Relaxed surfaces of Li2HgSiSe4 (Pmn21)

Miller indices refer to the conventional cell with roughly a = 8.1 Å, b = 7.0 Å, c = 6.7 Å. A slab's termination, or an adsorbate's site, needn't be the most stable one. Unless it was free, the lattice is the bulk crystal's, which may come from another functional.

A (110) slab (4 Hg, 8 Li, 16 Se and 4 Si atoms), relaxed in r2SCAN+rVV10:
32
Lattice="6.6937 0 0 0 10.6957 0 0 0 23.6354" pbc="T T F"
Se 0.666 10.205 6.975
Se 4.136 7.326 7.488
Hg 3.111 9.717 7.694
Li 6.546 8.005 7.776
Se 0.737 2.989 8.254
Li 3.198 3.146 8.346
Si 0.071 0.921 8.675
Se 4.447 1.012 8.729
Se 1.116 6.697 9.451
Si 3.395 6.821 9.584
Se 4.22 4.749 10.004
Li 0.071 4.514 10.108
Se 0.832 0.193 10.724
Li 3.391 0.13 10.879
Se 4.025 8.361 11.132
Hg 0.009 8.379 11.2
Hg 3.356 3.977 12.435
Se 0.678 3.995 12.504
Li 0.044 1.529 12.756
Se 4.179 1.467 12.912
Li 3.418 7.841 13.527
Se 0.873 7.606 13.631
Si 0.048 5.535 14.051
Se 4.463 5.659 14.184
Se 1.1 0.647 14.907
Si 3.418 0.739 14.96
Li 6.545 9.209 15.289
Se 4.084 9.366 15.381
Hg 6.458 2.638 15.941
Li 3.199 4.351 15.86
Se 0.789 5.03 16.148
Se 4.013 2.151 16.66

A (101) slab (4 Hg, 8 Li, 16 Se and 4 Si atoms), relaxed in r2SCAN+rVV10 with the first 10 atoms held:
32
Lattice="7.0687 0 0 0 10.4516 0 0 0 24.4216" pbc="T T F"
Li 4.768 1.538 10.909
Li 2.301 6.764 10.909
Se 2.363 0.877 11.439
Se 4.705 6.103 11.439
Hg 1.025 3.1 12.211
Hg 6.044 8.326 12.211
Se 5.678 2.395 13.057
Se 1.391 7.62 13.057
Li 4.768 4.661 13.514
Li 2.301 9.887 13.514
Se 1.448 1.114 7.67
Se 5.864 6.466 7.711
Hg 6.403 2.232 8.225
Li 2.192 3.51 8.32
Li 4.836 8.415 8.766
Se 2.359 8.421 9.038
Se 4.514 3.409 9.269
Si 5.806 5.372 9.574
Si 1.379 10.282 9.655
Se 0.889 4.718 10.119
Se 6.202 10.041 10.115
Se 2.378 4.268 14.207
Se 4.724 9.448 14.224
Si 1.122 6.088 14.767
Si 5.632 0.999 14.882
Se 0.887 0.821 15.253
Se 6.153 5.582 15.441
Li 4.672 7.5 15.795
Li 2.514 2.621 16.079
Hg 1.447 9.108 16.272
Se 4.644 1.59 16.735
Se 2.304 6.833 16.665

A (010) slab (4 Hg, 8 Li, 16 Se and 4 Si atoms), relaxed in r2SCAN+rVV10:
32
Lattice="6.6937 0 0 0 8.0268 0 0 0 25.9355" pbc="T T F"
Se 4.063 2.198 6.913
Se 4.063 5.829 6.913
Li 6.471 2.019 7.52
Li 6.471 6.007 7.52
Se 1.091 4.013 8.036
Si 3.388 4.013 8.109
Hg 3.492 0 8.344
Se 0.74 0 8.553
Se 4.035 4.013 10.296
Hg 0.015 4.013 10.473
Si 0.035 0 10.707
Se 4.453 0 10.821
Li 3.343 2.049 11.69
Li 3.343 5.978 11.69
Se 0.828 1.817 11.834
Se 0.828 6.209 11.834
Se 4.174 2.196 14.102
Se 4.174 5.831 14.102
Li 6.69 1.964 14.245
Li 6.69 6.063 14.245
Se 1.107 4.013 15.114
Si 3.382 4.013 15.229
Hg 3.362 0 15.462
Se 0.688 0 15.639
Se 4.087 4.013 17.383
Hg 0.145 4.013 17.591
Si 0.041 0 17.827
Se 4.438 0 17.899
Li 3.124 1.994 18.416
Li 3.124 6.033 18.416
Se 0.717 1.816 19.022
Se 0.717 6.211 19.022

A (001) slab (4 Hg, 8 Li, 16 Se and 4 Si atoms), relaxed in r2SCAN+rVV10 with the first 12 atoms held:
32
Lattice="7.0687 0 0 0 8.0268 0 0 0 27.257" pbc="T T F"
Hg 6.044 0 12.662
Li 2.301 2.033 12.663
Si 5.83 4.013 12.688
Li 2.301 5.994 12.663
Se 0.934 4.013 13.34
Se 4.705 2.202 13.493
Se 4.705 5.825 13.493
Se 1.391 0 13.764
Si 1.238 0 16.035
Li 4.768 1.98 16.01
Hg 1.025 4.013 16.009
Li 4.768 6.047 16.01
Se 1.083 0 6.993
Si 1.218 0 9.105
Li 4.84 1.916 9.328
Li 4.84 6.111 9.328
Hg 1.329 4.013 9.94
Se 6.187 0 10.053
Se 2.469 1.722 10.138
Se 2.469 6.305 10.138
Se 5.769 4.013 10.383
Se 6.125 0 16.632
Se 2.367 1.805 16.852
Se 2.367 6.222 16.852
Se 5.687 4.013 17.118
Hg 5.421 0 19.206
Li 2.385 2.318 19.323
Li 2.385 5.708 19.323
Si 5.91 4.013 19.408
Se 4.736 2.23 20.321
Se 0.891 4.013 20.261
Se 4.736 5.796 20.321
